Relaxed surfaces of Na2SeS (P-6m2)

Miller indices refer to the conventional cell with roughly a = 4.5 Å, c = 10.4 Å. A slab's termination, or an adsorbate's site, needn't be the most stable one. Unless it was free, the lattice is the bulk crystal's, which may come from another functional.

A (10-10) slab (12 Na, 6 S and 6 Se atoms), relaxed in r2SCAN+rVV10 with the first 8 atoms held:
24
Lattice="4.531 0 0 0 10.4093 0 0 0 27.8999" pbc="T T F"
Na 2.266 0 12.642
S 2.266 4.124 12.642
S 2.266 6.285 12.642
Na 0 2.69 13.95
Na 0 7.719 13.95
Se 2.266 1.222 15.258
Na 2.266 5.205 15.258
Se 2.266 9.188 15.258
Na 2.266 5.205 7.752
S 0 4.115 8.841
S 0 6.295 8.841
Na 2.266 2.675 10.147
Na 2.266 7.734 10.147
Se 0 1.21 11.239
Se 0 9.199 11.239
Na 0 5.205 11.412
Na 0 0 16.602
S 0 4.131 16.587
S 0 6.279 16.587
Na 2.266 2.724 17.768
Na 2.266 7.686 17.768
Se 0 1.232 19.253
Se 0 9.177 19.253
Na 2.266 0 20.419

A (11-20) slab (20 Na, 10 S and 10 Se atoms), relaxed in r2SCAN+rVV10:
40
Lattice="7.8479 0 0 0 10.4093 0 0 0 23.882" pbc="T T F"
Se 2.423 1.221 7.3
Se 2.423 9.188 7.3
Na 4.944 0 7.416
Na 2.985 5.205 7.54
Na 7.837 2.727 7.61
S 5.449 4.127 7.586
S 5.449 6.282 7.586
Na 7.837 7.683 7.61
Na 1.273 0 9.628
Se 6.432 1.22 9.619
Na 3.9 2.678 9.63
Na 3.9 7.732 9.63
Se 6.432 9.189 9.619
S 1.407 4.125 9.651
S 1.407 6.285 9.651
Na 6.628 5.205 9.794
Na 5.16 0 11.941
Se 2.546 1.221 11.941
Na 7.808 2.651 11.941
S 5.252 4.121 11.941
Na 2.677 5.205 11.941
S 5.252 6.288 11.941
Na 7.808 7.758 11.941
Se 2.546 9.188 11.941
Na 6.628 5.205 14.088
S 1.407 4.125 14.231
S 1.407 6.285 14.231
Na 1.273 0 14.254
Se 6.432 1.22 14.264
Na 3.9 2.678 14.252
Na 3.9 7.732 14.252
Se 6.432 9.189 14.264
Na 7.837 2.727 16.272
S 5.449 4.127 16.296
Na 2.985 5.205 16.342
S 5.449 6.282 16.296
Na 7.837 7.683 16.272
Na 4.944 0 16.466
Se 2.423 1.221 16.582
Se 2.423 9.188 16.582

A (0001) slab (16 Na, 8 S and 8 Se atoms), relaxed in r2SCAN+rVV10 with the first 18 atoms held:
32
Lattice="4.531 0 0 0 7.8479 0 0 0 35.6386" pbc="T T F"
Na 0 0 12.439
Na 2.266 3.924 12.439
Se 0 2.616 13.908
Se 2.266 6.54 13.908
Na 2.266 1.308 15.129
Na 0 5.232 15.129
Se 0 2.616 16.351
Se 2.266 6.54 16.351
Na 0 0 17.819
Na 2.266 3.924 17.819
S 2.266 1.308 19.253
S 0 5.232 19.253
Na 0 2.616 20.334
Na 2.266 6.54 20.334
S 2.266 1.308 21.415
S 0 5.232 21.415
Na 0 0 22.849
Na 2.266 3.924 22.849
Na 0 7.834 8.009
S 2.266 1.304 8.755
S 0 5.311 8.927
Na 0 2.749 9.798
Na 2.266 6.432 9.999
S 2.266 1.269 10.909
S 0 5.262 11.085
Se 2.266 6.509 24.267
Se 0 2.66 24.385
Na 0 5.319 25.523
Na 2.266 1.22 25.553
Se 2.266 6.548 26.71
Se 0 2.507 26.814
Na 2.266 3.936 27.629

A (10-11) slab (24 Na, 12 S and 12 Se atoms), relaxed in r2SCAN+rVV10 with the first 18 atoms held:
48
Lattice="9.062 0 0 2.2655 11.1243 0 0 0 25.8352" pbc="T T F"
Na 2.266 5.839 11.082
Na 6.797 5.839 11.082
Na 4.531 3.025 11.419
Na 9.062 3.025 11.419
S 2.266 1.552 12.261
S 6.797 1.552 12.261
Se 4.531 6.752 12.824
Se 9.062 6.752 12.824
S 2.266 3.574 13.024
S 6.797 3.574 13.024
Na 2.266 10.873 12.979
Na 6.797 10.873 12.979
Se 4.531 9.038 13.685
Se 9.062 9.038 13.685
Na 2.266 7.433 14.478
Na 6.797 7.433 14.478
Na 4.531 4.455 14.753
Na 9.062 4.455 14.753
Na 9.067 7.447 7.819
Na 6.738 4.187 7.947
Na 2.317 4.163 7.954
S 9.056 2.818 8.613
S 4.532 2.744 8.679
Se 2.335 8.11 9.094
Se 6.729 8.079 9.091
S 9.058 4.909 9.218
S 4.528 4.826 9.338
Na 2.274 0.993 9.408
Na 6.79 1.038 9.411
Se 2.241 10.401 9.879
Se 6.823 10.376 9.856
Na 4.536 8.789 10.737
Na 9.06 8.825 10.798
Na 6.798 1.6 14.991
Na 2.262 1.73 15.175
S 4.564 0.185 15.93
S 9.027 0.199 15.935
Na 9.064 9.595 16.531
S 4.573 2.226 16.588
S 9.017 2.242 16.589
Na 4.528 9.66 16.551
Se 6.802 5.415 16.708
Se 2.268 5.46 16.659
Se 2.269 7.828 17.37
Se 6.799 7.759 17.46
Na 6.794 2.765 17.969
Na 4.487 6.269 18.127
Na 9.113 6.259 18.134
